Relaxed structures from a DFT study of the reaction SnH2* → SnH* + H* (decomposition of an adsorbed fragment; the group's H moves to a surface Si atom that is bonded to its site) bridging neighbouring atoms of two dimers in one row (Si and Si) on otherwise clean Si(001)-2×1

They can include metastable forms and reference structures, such as a clean host or a free molecule. Learned potentials proposed many of the starting structures, and made any amorphous part.

A slab (H34Si112Sn), relaxed in r2SCAN+rVV10 with the first 64 atoms held:
147
Lattice="15.3748 0 0 0 15.3748 0 0 0 25" pbc="T T F"
H 1.922 0.789 6
H 5.766 0.789 6
H 9.609 0.789 6
H 13.453 0.789 6
H 1.922 3.055 6
H 5.766 3.055 6
H 9.609 3.055 6
H 13.453 3.055 6
H 1.922 4.633 6
H 5.766 4.633 6
H 9.609 4.633 6
H 13.453 4.633 6
H 1.922 6.899 6
H 5.766 6.899 6
H 9.609 6.899 6
H 13.453 6.899 6
H 1.922 8.476 6
H 5.766 8.476 6
H 9.609 8.476 6
H 13.453 8.476 6
H 1.922 10.742 6
H 5.766 10.742 6
H 9.609 10.742 6
H 13.453 10.742 6
H 1.922 12.32 6
H 5.766 12.32 6
H 9.609 12.32 6
H 13.453 12.32 6
H 1.922 14.586 6
H 5.766 14.586 6
H 9.609 14.586 6
H 13.453 14.586 6
Si 1.922 1.922 6.968
Si 5.766 1.922 6.968
Si 9.609 1.922 6.968
Si 13.453 1.922 6.968
Si 1.922 5.766 6.968
Si 5.766 5.766 6.968
Si 9.609 5.766 6.968
Si 13.453 5.766 6.968
Si 1.922 9.609 6.968
Si 5.766 9.609 6.968
Si 9.609 9.609 6.968
Si 13.453 9.609 6.968
Si 1.922 13.453 6.968
Si 5.766 13.453 6.968
Si 9.609 13.453 6.968
Si 13.453 13.453 6.968
Si 0 1.922 8.327
Si 3.844 1.922 8.327
Si 7.687 1.922 8.327
Si 11.531 1.922 8.327
Si 0 5.766 8.327
Si 3.844 5.766 8.327
Si 7.687 5.766 8.327
Si 11.531 5.766 8.327
Si 0 9.609 8.327
Si 3.844 9.609 8.327
Si 7.687 9.609 8.327
Si 11.531 9.609 8.327
Si 0 13.453 8.327
Si 3.844 13.453 8.327
Si 7.687 13.453 8.327
Si 11.531 13.453 8.327
Si 15.314 0.001 9.676
Si 3.905 3.845 9.687
Si 7.668 3.844 9.693
Si 15.343 3.844 9.693
Si 11.565 3.85 9.706
Si 3.863 7.681 9.678
Si 7.65 7.694 9.691
Si 11.577 7.678 9.671
Si 15.326 7.684 9.676
Si 3.898 11.538 9.67
Si 7.662 11.534 9.673
Si 11.598 11.541 9.671
Si 15.359 11.531 9.683
Si 3.866 15.373 9.69
Si 7.626 15.368 9.69
Si 11.533 15.368 9.694
Si 1.891 0.002 10.938
Si 1.945 3.845 10.939
Si 1.901 7.685 10.941
Si 9.631 7.673 10.935
Si 1.952 11.531 10.939
Si 9.638 11.559 10.911
Si 9.608 3.873 10.995
Si 9.57 15.362 10.977
Si 13.426 0.008 11.127
Si 5.741 7.67 11.122
Si 13.451 7.667 11.13
Si 5.776 11.546 11.119
Si 13.478 11.521 11.133
Si 5.792 3.846 11.15
Si 13.461 3.851 11.158
Si 5.742 15.369 11.156
Si 9.697 9.637 12.184
Si 1.914 1.922 12.266
Si 9.581 1.922 12.291
Si 1.914 5.765 12.271
Si 9.608 5.805 12.335
Si 1.941 9.609 12.266
Si 9.527 13.42 12.312
Si 1.917 13.454 12.262
Si 5.743 9.606 12.478
Si 13.49 9.592 12.524
Si 13.484 13.454 12.517
Si 5.759 1.921 12.559
Si 13.445 1.915 12.554
Si 5.767 5.771 12.566
Si 13.422 5.77 12.577
Si 5.76 13.444 12.57
Si 7.839 9.595 13.533
Si 0.1 1.815 13.804
Si 7.777 1.815 13.827
Si 3.727 2.029 13.804
Si 11.412 1.997 13.808
Si 3.732 5.654 13.8
Si 11.389 5.794 13.839
Si 0.095 5.876 13.803
Si 11.492 9.419 13.788
Si 0.126 9.489 13.796
Si 3.758 9.713 13.801
Si 3.725 13.344 13.801
Si 11.456 13.426 13.762
Si 0.111 13.562 13.806
Si 7.766 5.882 13.878
Si 7.757 13.469 13.887
Si 2.843 0 14.538
Si 0.983 3.848 14.535
Si 2.864 7.686 14.536
Si 10.616 11.413 14.533
Si 0.991 11.524 14.531
Si 10.45 -0.001 14.552
Si 8.671 3.842 14.577
Si 8.518 7.862 14.987
Si 8.286 11.401 14.975
Si 10.891 3.866 15.154
Si 10.929 7.663 15.238
Si 0.62 0.002 15.267
Si 3.207 3.843 15.263
Si 0.64 7.684 15.264
Si 3.214 11.527 15.257
Si 8.247 15.35 15.271
Sn 7.626 9.562 16.807
H 5.905 9.623 16.891
H 8.259 9.673 18.403

A slab (H36Si112Sn), relaxed in r2SCAN+rVV10 with the first 64 atoms held:
149
Lattice="15.3748 0 0 0 15.3748 0 0 0 25" pbc="T T F"
H 1.922 0.789 6
H 5.766 0.789 6
H 9.609 0.789 6
H 13.453 0.789 6
H 1.922 3.055 6
H 5.766 3.055 6
H 9.609 3.055 6
H 13.453 3.055 6
H 1.922 4.633 6
H 5.766 4.633 6
H 9.609 4.633 6
H 13.453 4.633 6
H 1.922 6.899 6
H 5.766 6.899 6
H 9.609 6.899 6
H 13.453 6.899 6
H 1.922 8.476 6
H 5.766 8.476 6
H 9.609 8.476 6
H 13.453 8.476 6
H 1.922 10.742 6
H 5.766 10.742 6
H 9.609 10.742 6
H 13.453 10.742 6
H 1.922 12.32 6
H 5.766 12.32 6
H 9.609 12.32 6
H 13.453 12.32 6
H 1.922 14.586 6
H 5.766 14.586 6
H 9.609 14.586 6
H 13.453 14.586 6
Si 1.922 1.922 6.968
Si 5.766 1.922 6.968
Si 9.609 1.922 6.968
Si 13.453 1.922 6.968
Si 1.922 5.766 6.968
Si 5.766 5.766 6.968
Si 9.609 5.766 6.968
Si 13.453 5.766 6.968
Si 1.922 9.609 6.968
Si 5.766 9.609 6.968
Si 9.609 9.609 6.968
Si 13.453 9.609 6.968
Si 1.922 13.453 6.968
Si 5.766 13.453 6.968
Si 9.609 13.453 6.968
Si 13.453 13.453 6.968
Si 0 1.922 8.327
Si 3.844 1.922 8.327
Si 7.687 1.922 8.327
Si 11.531 1.922 8.327
Si 0 5.766 8.327
Si 3.844 5.766 8.327
Si 7.687 5.766 8.327
Si 11.531 5.766 8.327
Si 0 9.609 8.327
Si 3.844 9.609 8.327
Si 7.687 9.609 8.327
Si 11.531 9.609 8.327
Si 0 13.453 8.327
Si 3.844 13.453 8.327
Si 7.687 13.453 8.327
Si 11.531 13.453 8.327
Si 15.308 0.001 9.683
Si 3.904 3.845 9.685
Si 7.67 3.845 9.693
Si 15.345 3.844 9.691
Si 11.571 3.85 9.702
Si 3.859 7.682 9.678
Si 7.635 7.686 9.677
Si 11.572 7.675 9.667
Si 15.32 7.684 9.679
Si 3.9 11.537 9.672
Si 7.666 11.535 9.675
Si 11.604 11.542 9.669
Si 15.361 11.533 9.684
Si 3.866 15.372 9.692
Si 7.63 15.371 9.694
Si 11.531 15.369 9.699
Si 1.889 0.001 10.94
Si 1.945 3.843 10.939
Si 1.896 7.688 10.941
Si 9.609 7.658 10.906
Si 1.955 11.533 10.941
Si 9.646 11.557 10.906
Si 9.615 3.863 10.99
Si 9.569 15.351 10.988
Si 13.42 0.005 11.142
Si 5.793 3.845 11.147
Si 5.739 7.677 11.121
Si 13.44 7.677 11.134
Si 5.78 11.549 11.119
Si 13.483 11.535 11.135
Si 13.464 3.849 11.158
Si 5.745 15.366 11.159
Si 9.701 9.607 12.132
Si 1.919 1.922 12.268
Si 9.595 1.918 12.293
Si 1.913 5.764 12.267
Si 9.6 5.799 12.32
Si 1.942 9.611 12.268
Si 9.55 13.414 12.318
Si 1.917 13.455 12.269
Si 5.757 9.614 12.481
Si 13.482 9.605 12.525
Si 13.454 13.455 12.546
Si 5.761 1.923 12.558
Si 13.442 1.92 12.564
Si 5.756 5.772 12.556
Si 13.431 5.771 12.572
Si 5.773 13.441 12.577
Si 7.871 9.616 13.517
Si 11.434 9.603 13.715
Si 0.105 1.815 13.805
Si 7.781 1.82 13.826
Si 3.733 2.031 13.807
Si 11.412 2.023 13.829
Si 3.727 5.656 13.8
Si 11.39 5.734 13.831
Si 0.099 5.876 13.805
Si 0.121 9.501 13.794
Si 3.764 9.719 13.801
Si 3.733 13.344 13.802
Si 11.415 13.399 13.788
Si 0.104 13.563 13.808
Si 7.756 5.864 13.863
Si 7.778 13.454 13.892
Si 0.987 3.847 14.538
Si 2.865 7.694 14.533
Si 0.996 11.532 14.533
Si 2.856 15.373 14.542
Si 10.482 0.014 14.564
Si 8.686 3.839 14.579
Si 10.818 7.719 14.976
Si 8.416 7.863 14.994
Si 8.361 11.393 14.978
Si 10.763 11.471 14.98
Si 10.902 3.869 15.233
Si 0.632 0.003 15.265
Si 3.211 3.845 15.267
Si 0.641 7.692 15.258
Si 3.22 11.53 15.261
Si 8.27 15.354 15.251
H 11.349 7.788 16.37
H 11.327 11.45 16.362
Sn 7.57 9.62 16.792
H 5.85 9.589 16.86
H 8.188 9.615 18.398

A slab (H34Si112Sn), relaxed in r2SCAN+rVV10 with the first 64 atoms held:
147
Lattice="15.3748 0 0 0 15.3748 0 0 0 25" pbc="T T F"
H 1.922 0.789 6
H 5.766 0.789 6
H 9.609 0.789 6
H 13.453 0.789 6
H 1.922 3.055 6
H 5.766 3.055 6
H 9.609 3.055 6
H 13.453 3.055 6
H 1.922 4.633 6
H 5.766 4.633 6
H 9.609 4.633 6
H 13.453 4.633 6
H 1.922 6.899 6
H 5.766 6.899 6
H 9.609 6.899 6
H 13.453 6.899 6
H 1.922 8.476 6
H 5.766 8.476 6
H 9.609 8.476 6
H 13.453 8.476 6
H 1.922 10.742 6
H 5.766 10.742 6
H 9.609 10.742 6
H 13.453 10.742 6
H 1.922 12.32 6
H 5.766 12.32 6
H 9.609 12.32 6
H 13.453 12.32 6
H 1.922 14.586 6
H 5.766 14.586 6
H 9.609 14.586 6
H 13.453 14.586 6
Si 1.922 1.922 6.968
Si 5.766 1.922 6.968
Si 9.609 1.922 6.968
Si 13.453 1.922 6.968
Si 1.922 5.766 6.968
Si 5.766 5.766 6.968
Si 9.609 5.766 6.968
Si 13.453 5.766 6.968
Si 1.922 9.609 6.968
Si 5.766 9.609 6.968
Si 9.609 9.609 6.968
Si 13.453 9.609 6.968
Si 1.922 13.453 6.968
Si 5.766 13.453 6.968
Si 9.609 13.453 6.968
Si 13.453 13.453 6.968
Si 0 1.922 8.327
Si 3.844 1.922 8.327
Si 7.687 1.922 8.327
Si 11.531 1.922 8.327
Si 0 5.766 8.327
Si 3.844 5.766 8.327
Si 7.687 5.766 8.327
Si 11.531 5.766 8.327
Si 0 9.609 8.327
Si 3.844 9.609 8.327
Si 7.687 9.609 8.327
Si 11.531 9.609 8.327
Si 0 13.453 8.327
Si 3.844 13.453 8.327
Si 7.687 13.453 8.327
Si 11.531 13.453 8.327
Si 15.309 0.001 9.68
Si 3.903 3.844 9.685
Si 7.667 3.846 9.691
Si 15.346 3.844 9.69
Si 11.568 3.85 9.703
Si 3.86 7.682 9.677
Si 7.639 7.686 9.68
Si 11.572 7.675 9.668
Si 15.322 7.684 9.678
Si 3.902 11.538 9.671
Si 7.67 11.535 9.679
Si 11.602 11.541 9.671
Si 15.363 11.533 9.683
Si 3.865 15.373 9.692
Si 7.628 15.371 9.692
Si 11.529 15.369 9.699
Si 1.889 0.001 10.939
Si 1.945 3.843 10.939
Si 1.898 7.688 10.941
Si 9.614 7.662 10.915
Si 1.956 11.533 10.94
Si 9.65 11.563 10.918
Si 9.611 3.864 10.99
Si 9.565 15.351 10.986
Si 13.42 0.004 11.137
Si 5.79 3.842 11.146
Si 5.738 7.675 11.12
Si 13.441 7.675 11.132
Si 13.485 11.533 11.132
Si 5.78 11.552 11.119
Si 13.465 3.846 11.153
Si 5.744 15.366 11.159
Si 9.699 9.612 12.146
Si 1.914 1.922 12.268
Si 9.588 1.919 12.287
Si 1.915 5.765 12.267
Si 9.597 5.802 12.328
Si 1.944 9.611 12.267
Si 9.548 13.42 12.331
Si 1.918 13.455 12.267
Si 5.751 9.614 12.477
Si 13.494 9.604 12.521
Si 13.464 13.455 12.539
Si 5.76 1.921 12.559
Si 13.442 1.918 12.558
Si 5.754 5.769 12.554
Si 13.439 5.768 12.566
Si 5.773 13.444 12.58
Si 7.859 9.617 13.517
Si 11.459 9.6 13.723
Si 0.1 1.815 13.806
Si 7.779 1.812 13.827
Si 3.728 2.029 13.805
Si 11.409 2.012 13.812
Si 3.728 5.655 13.8
Si 11.404 5.709 13.825
Si 0.102 5.875 13.805
Si 0.127 9.499 13.796
Si 3.764 9.719 13.801
Si 3.731 13.346 13.802
Si 11.435 13.404 13.791
Si 0.107 13.562 13.807
Si 7.75 5.86 13.865
Si 7.775 13.46 13.9
Si 2.848 -0.001 14.541
Si 0.988 3.844 14.537
Si 2.867 7.693 14.533
Si 0.996 11.53 14.535
Si 10.488 0.005 14.562
Si 8.678 3.832 14.575
Si 10.796 7.702 14.905
Si 10.743 11.477 14.924
Si 8.411 7.86 14.99
Si 8.349 11.396 14.977
Si 10.897 3.85 15.22
Si 0.623 0.002 15.267
Si 3.212 3.843 15.266
Si 0.643 7.689 15.26
Si 3.221 11.53 15.261
Si 8.277 15.354 15.264
Sn 7.585 9.617 16.799
H 5.864 9.577 16.879
H 8.217 9.613 18.398

A slab (H34Si112Sn), relaxed in r2SCAN+rVV10 with the first 64 atoms held:
147
Lattice="15.3748 0 0 0 15.3748 0 0 0 25" pbc="T T F"
H 1.922 0.789 6
H 5.766 0.789 6
H 9.609 0.789 6
H 13.453 0.789 6
H 1.922 3.055 6
H 5.766 3.055 6
H 9.609 3.055 6
H 13.453 3.055 6
H 1.922 4.633 6
H 5.766 4.633 6
H 9.609 4.633 6
H 13.453 4.633 6
H 1.922 6.899 6
H 5.766 6.899 6
H 9.609 6.899 6
H 13.453 6.899 6
H 1.922 8.476 6
H 5.766 8.476 6
H 9.609 8.476 6
H 13.453 8.476 6
H 1.922 10.742 6
H 5.766 10.742 6
H 9.609 10.742 6
H 13.453 10.742 6
H 1.922 12.32 6
H 5.766 12.32 6
H 9.609 12.32 6
H 13.453 12.32 6
H 1.922 14.586 6
H 5.766 14.586 6
H 9.609 14.586 6
H 13.453 14.586 6
Si 1.922 1.922 6.968
Si 5.766 1.922 6.968
Si 9.609 1.922 6.968
Si 13.453 1.922 6.968
Si 1.922 5.766 6.968
Si 5.766 5.766 6.968
Si 9.609 5.766 6.968
Si 13.453 5.766 6.968
Si 1.922 9.609 6.968
Si 5.766 9.609 6.968
Si 9.609 9.609 6.968
Si 13.453 9.609 6.968
Si 1.922 13.453 6.968
Si 5.766 13.453 6.968
Si 9.609 13.453 6.968
Si 13.453 13.453 6.968
Si 0 1.922 8.327
Si 3.844 1.922 8.327
Si 7.687 1.922 8.327
Si 11.531 1.922 8.327
Si 0 5.766 8.327
Si 3.844 5.766 8.327
Si 7.687 5.766 8.327
Si 11.531 5.766 8.327
Si 0 9.609 8.327
Si 3.844 9.609 8.327
Si 7.687 9.609 8.327
Si 11.531 9.609 8.327
Si 0 13.453 8.327
Si 3.844 13.453 8.327
Si 7.687 13.453 8.327
Si 11.531 13.453 8.327
Si 3.873 0.001 9.693
Si 7.649 -0.001 9.694
Si 15.323 0 9.675
Si 3.896 3.846 9.681
Si 7.65 3.846 9.681
Si 11.562 3.846 9.7
Si 15.34 3.843 9.692
Si 3.87 7.682 9.684
Si 7.655 7.686 9.692
Si 11.578 7.686 9.677
Si 15.332 7.687 9.673
Si 3.881 11.536 9.664
Si 7.656 11.53 9.672
Si 11.581 11.533 9.689
Si 15.341 11.533 9.689
Si 11.56 15.37 9.685
Si 1.898 0.002 10.941
Si 1.942 3.845 10.939
Si 1.904 7.688 10.943
Si 9.626 7.664 10.948
Si 1.94 11.532 10.937
Si 9.609 11.526 10.939
Si 9.59 3.85 10.964
Si 9.608 15.359 10.966
Si 13.446 0 11.13
Si 5.777 3.854 11.139
Si 5.753 7.669 11.132
Si 13.459 7.687 11.126
Si 5.763 11.543 11.097
Si 5.761 0.012 11.153
Si 13.456 3.845 11.155
Si 13.465 11.533 11.157
Si 9.751 9.595 12.233
Si 1.921 1.924 12.269
Si 9.606 1.918 12.278
Si 1.926 5.765 12.27
Si 9.604 5.765 12.309
Si 1.938 9.614 12.266
Si 9.629 13.427 12.286
Si 1.916 13.452 12.265
Si 13.454 5.777 12.547
Si 5.723 9.62 12.477
Si 13.472 9.596 12.545
Si 5.739 13.443 12.532
Si 5.77 1.941 12.56
Si 13.45 1.911 12.55
Si 5.781 5.766 12.573
Si 13.445 13.468 12.553
Si 7.813 9.634 13.576
Si 0.104 1.814 13.802
Si 11.422 1.828 13.803
Si 3.738 2.042 13.804
Si 7.795 2.06 13.82
Si 3.743 5.655 13.802
Si 7.807 5.718 13.848
Si 0.108 5.882 13.8
Si 11.444 5.903 13.815
Si 0.122 9.501 13.794
Si 11.468 9.516 13.812
Si 3.752 9.726 13.808
Si 3.726 13.344 13.8
Si 7.76 13.42 13.789
Si 11.414 13.508 13.806
Si 0.101 13.565 13.801
Si 2.861 0.008 14.533
Si 0.98 3.848 14.535
Si 10.567 3.875 14.539
Si 2.874 7.69 14.533
Si 0.991 11.535 14.529
Si 8.707 0.044 14.555
Si 8.643 7.724 14.793
Si 8.513 11.489 14.904
Si 10.91 11.507 14.949
Si 10.919 15.364 15.225
Si 0.639 0.001 15.257
Si 3.204 3.849 15.266
Si 8.345 3.872 15.258
Si 0.651 7.694 15.258
Si 10.983 7.712 15.292
Si 3.218 11.535 15.268
H 5.788 9.625 16.044
Sn 7.512 9.557 16.398
H 11.348 11.508 16.376

A slab (H34Si112Sn), relaxed in r2SCAN+rVV10 with the first 64 atoms held:
147
Lattice="15.3748 0 0 0 15.3748 0 0 0 25" pbc="T T F"
H 1.922 0.789 6
H 5.766 0.789 6
H 9.609 0.789 6
H 13.453 0.789 6
H 1.922 3.055 6
H 5.766 3.055 6
H 9.609 3.055 6
H 13.453 3.055 6
H 1.922 4.633 6
H 5.766 4.633 6
H 9.609 4.633 6
H 13.453 4.633 6
H 1.922 6.899 6
H 5.766 6.899 6
H 9.609 6.899 6
H 13.453 6.899 6
H 1.922 8.476 6
H 5.766 8.476 6
H 9.609 8.476 6
H 13.453 8.476 6
H 1.922 10.742 6
H 5.766 10.742 6
H 9.609 10.742 6
H 13.453 10.742 6
H 1.922 12.32 6
H 5.766 12.32 6
H 9.609 12.32 6
H 13.453 12.32 6
H 1.922 14.586 6
H 5.766 14.586 6
H 9.609 14.586 6
H 13.453 14.586 6
Si 1.922 1.922 6.968
Si 5.766 1.922 6.968
Si 9.609 1.922 6.968
Si 13.453 1.922 6.968
Si 1.922 5.766 6.968
Si 5.766 5.766 6.968
Si 9.609 5.766 6.968
Si 13.453 5.766 6.968
Si 1.922 9.609 6.968
Si 5.766 9.609 6.968
Si 9.609 9.609 6.968
Si 13.453 9.609 6.968
Si 1.922 13.453 6.968
Si 5.766 13.453 6.968
Si 9.609 13.453 6.968
Si 13.453 13.453 6.968
Si 0 1.922 8.327
Si 3.844 1.922 8.327
Si 7.687 1.922 8.327
Si 11.531 1.922 8.327
Si 0 5.766 8.327
Si 3.844 5.766 8.327
Si 7.687 5.766 8.327
Si 11.531 5.766 8.327
Si 0 9.609 8.327
Si 3.844 9.609 8.327
Si 7.687 9.609 8.327
Si 11.531 9.609 8.327
Si 0 13.453 8.327
Si 3.844 13.453 8.327
Si 7.687 13.453 8.327
Si 11.531 13.453 8.327
Si 3.861 0.001 9.691
Si 15.339 0.001 9.689
Si 3.892 3.846 9.675
Si 11.579 3.848 9.697
Si 15.352 3.842 9.684
Si 7.666 3.853 9.696
Si 3.853 7.682 9.682
Si 7.623 7.683 9.675
Si 11.577 7.677 9.677
Si 15.344 7.683 9.681
Si 3.872 11.534 9.669
Si 7.635 11.534 9.67
Si 11.586 11.542 9.68
Si 15.347 11.535 9.677
Si 7.652 15.367 9.702
Si 11.57 15.369 9.697
Si 1.943 3.841 10.939
Si 9.596 7.657 10.905
Si 1.929 11.532 10.941
Si 9.604 11.562 10.905
Si 9.624 3.865 10.983
Si 1.908 7.698 10.973
Si 9.616 15.35 10.984
Si 1.909 15.367 10.977
Si 13.456 -0.001 11.148
Si 5.775 3.85 11.134
Si 13.472 3.832 11.147
Si 5.733 7.679 11.127
Si 13.459 7.683 11.129
Si 5.75 11.538 11.114
Si 13.468 11.547 11.136
Si 5.752 15.371 11.14
Si 9.606 9.609 12.136
Si 1.924 1.932 12.276
Si 9.654 1.921 12.275
Si 1.924 5.756 12.268
Si 9.589 5.809 12.345
Si 1.881 9.628 12.281
Si 1.869 13.435 12.28
Si 9.588 13.405 12.351
Si 5.715 1.928 12.534
Si 13.485 5.761 12.539
Si 5.717 9.612 12.499
Si 13.559 9.612 12.508
Si 5.718 13.447 12.543
Si 13.45 1.917 12.568
Si 5.719 5.763 12.555
Si 13.513 13.458 12.565
Si 7.809 9.611 13.596
Si 11.477 9.616 13.617
Si 0.106 1.825 13.811
Si 7.757 1.926 13.755
Si 11.411 1.922 13.821
Si 3.715 2.047 13.83
Si 3.709 5.644 13.826
Si 11.482 5.651 13.836
Si 0.12 5.86 13.81
Si 0.149 9.675 13.845
Si 3.712 9.679 13.783
Si 0.14 13.386 13.849
Si 3.693 13.381 13.783
Si 11.492 13.572 13.835
Si 7.719 5.857 13.856
Si 7.711 13.357 13.853
Si 2.818 0.022 14.534
Si 2.813 7.671 14.529
Si 10.58 7.669 14.506
Si 10.58 11.562 14.514
Si 1.002 3.838 14.556
Si 8.737 3.879 14.562
Si 8.724 15.339 14.56
Si 8.316 7.812 15.047
Si 8.315 11.408 15.047
Si 2.929 11.528 15.052
Si 10.935 0.038 15.199
Si 10.949 3.805 15.206
Si 0.603 7.733 15.171
Si 0.61 15.33 15.165
Si 3.225 3.846 15.309
Si 0.528 11.529 15.277
H 3.663 11.53 16.353
Sn 7.867 9.611 17.109
H 9.605 9.611 17.478

A slab (H34Si112Sn), relaxed in r2SCAN+rVV10 with the first 64 atoms held:
147
Lattice="15.3748 0 0 0 15.3748 0 0 0 25" pbc="T T F"
H 1.922 0.789 6
H 5.766 0.789 6
H 9.609 0.789 6
H 13.453 0.789 6
H 1.922 3.055 6
H 5.766 3.055 6
H 9.609 3.055 6
H 13.453 3.055 6
H 1.922 4.633 6
H 5.766 4.633 6
H 9.609 4.633 6
H 13.453 4.633 6
H 1.922 6.899 6
H 5.766 6.899 6
H 9.609 6.899 6
H 13.453 6.899 6
H 1.922 8.476 6
H 5.766 8.476 6
H 9.609 8.476 6
H 13.453 8.476 6
H 1.922 10.742 6
H 5.766 10.742 6
H 9.609 10.742 6
H 13.453 10.742 6
H 1.922 12.32 6
H 5.766 12.32 6
H 9.609 12.32 6
H 13.453 12.32 6
H 1.922 14.586 6
H 5.766 14.586 6
H 9.609 14.586 6
H 13.453 14.586 6
Si 1.922 1.922 6.968
Si 5.766 1.922 6.968
Si 9.609 1.922 6.968
Si 13.453 1.922 6.968
Si 1.922 5.766 6.968
Si 5.766 5.766 6.968
Si 9.609 5.766 6.968
Si 13.453 5.766 6.968
Si 1.922 9.609 6.968
Si 5.766 9.609 6.968
Si 9.609 9.609 6.968
Si 13.453 9.609 6.968
Si 1.922 13.453 6.968
Si 5.766 13.453 6.968
Si 9.609 13.453 6.968
Si 13.453 13.453 6.968
Si 0 1.922 8.327
Si 3.844 1.922 8.327
Si 7.687 1.922 8.327
Si 11.531 1.922 8.327
Si 0 5.766 8.327
Si 3.844 5.766 8.327
Si 7.687 5.766 8.327
Si 11.531 5.766 8.327
Si 0 9.609 8.327
Si 3.844 9.609 8.327
Si 7.687 9.609 8.327
Si 11.531 9.609 8.327
Si 0 13.453 8.327
Si 3.844 13.453 8.327
Si 7.687 13.453 8.327
Si 11.531 13.453 8.327
Si 3.865 0 9.689
Si 15.316 0.002 9.678
Si 3.907 3.844 9.683
Si 7.675 3.842 9.688
Si 11.583 3.847 9.695
Si 15.35 3.844 9.689
Si 3.857 7.683 9.679
Si 7.643 7.69 9.683
Si 11.567 7.685 9.681
Si 15.319 7.686 9.678
Si 3.891 11.537 9.669
Si 7.664 11.531 9.676
Si 11.587 11.531 9.686
Si 15.352 11.531 9.685
Si 7.632 15.372 9.69
Si 11.543 15.371 9.691
Si 1.893 0.003 10.941
Si 1.95 3.845 10.939
Si 1.895 7.689 10.944
Si 9.603 7.666 10.943
Si 1.947 11.534 10.938
Si 9.622 11.522 10.943
Si 9.627 3.845 10.97
Si 9.58 15.355 10.968
Si 5.745 0.004 11.149
Si 13.431 0.007 11.132
Si 5.797 3.845 11.141
Si 5.741 7.677 11.117
Si 13.445 7.68 11.139
Si 13.476 11.524 11.145
Si 5.774 11.552 11.11
Si 13.474 3.852 11.153
Si 9.747 9.588 12.238
Si 1.925 1.925 12.268
Si 9.607 1.91 12.286
Si 1.924 5.765 12.27
Si 9.656 5.77 12.3
Si 1.938 9.615 12.268
Si 9.573 13.421 12.289
Si 1.922 13.455 12.265
Si 5.763 5.773 12.548
Si 5.722 9.618 12.475
Si 13.471 9.6 12.547
Si 13.468 13.46 12.53
Si 5.77 1.929 12.559
Si 13.454 1.92 12.553
Si 13.437 5.771 12.567
Si 5.761 13.451 12.554
Si 7.81 9.649 13.576
Si 0.109 1.819 13.803
Si 7.796 1.828 13.82
Si 3.739 2.036 13.807
Si 11.43 2.025 13.818
Si 3.74 5.658 13.801
Si 7.79 5.829 13.811
Si 11.418 5.804 13.833
Si 0.105 5.878 13.8
Si 0.122 9.5 13.797
Si 11.468 9.507 13.814
Si 3.754 9.726 13.808
Si 3.734 13.351 13.8
Si 11.435 13.409 13.763
Si 7.779 13.528 13.83
Si 0.109 13.563 13.802
Si 2.855 0.007 14.537
Si 10.498 0.021 14.546
Si 0.992 3.851 14.537
Si 2.873 7.693 14.533
Si 0.997 11.531 14.53
Si 8.74 3.833 14.559
Si 8.716 7.757 14.814
Si 8.44 11.519 14.877
Si 10.833 11.474 14.965
Si 10.951 3.891 15.193
Si 0.631 0.004 15.26
Si 3.217 3.849 15.267
Si 0.65 7.69 15.257
Si 11.042 7.674 15.255
Si 3.224 11.539 15.264
Si 8.283 15.371 15.255
H 5.796 9.518 15.999
Sn 7.514 9.548 16.399
H 11.299 11.522 16.381
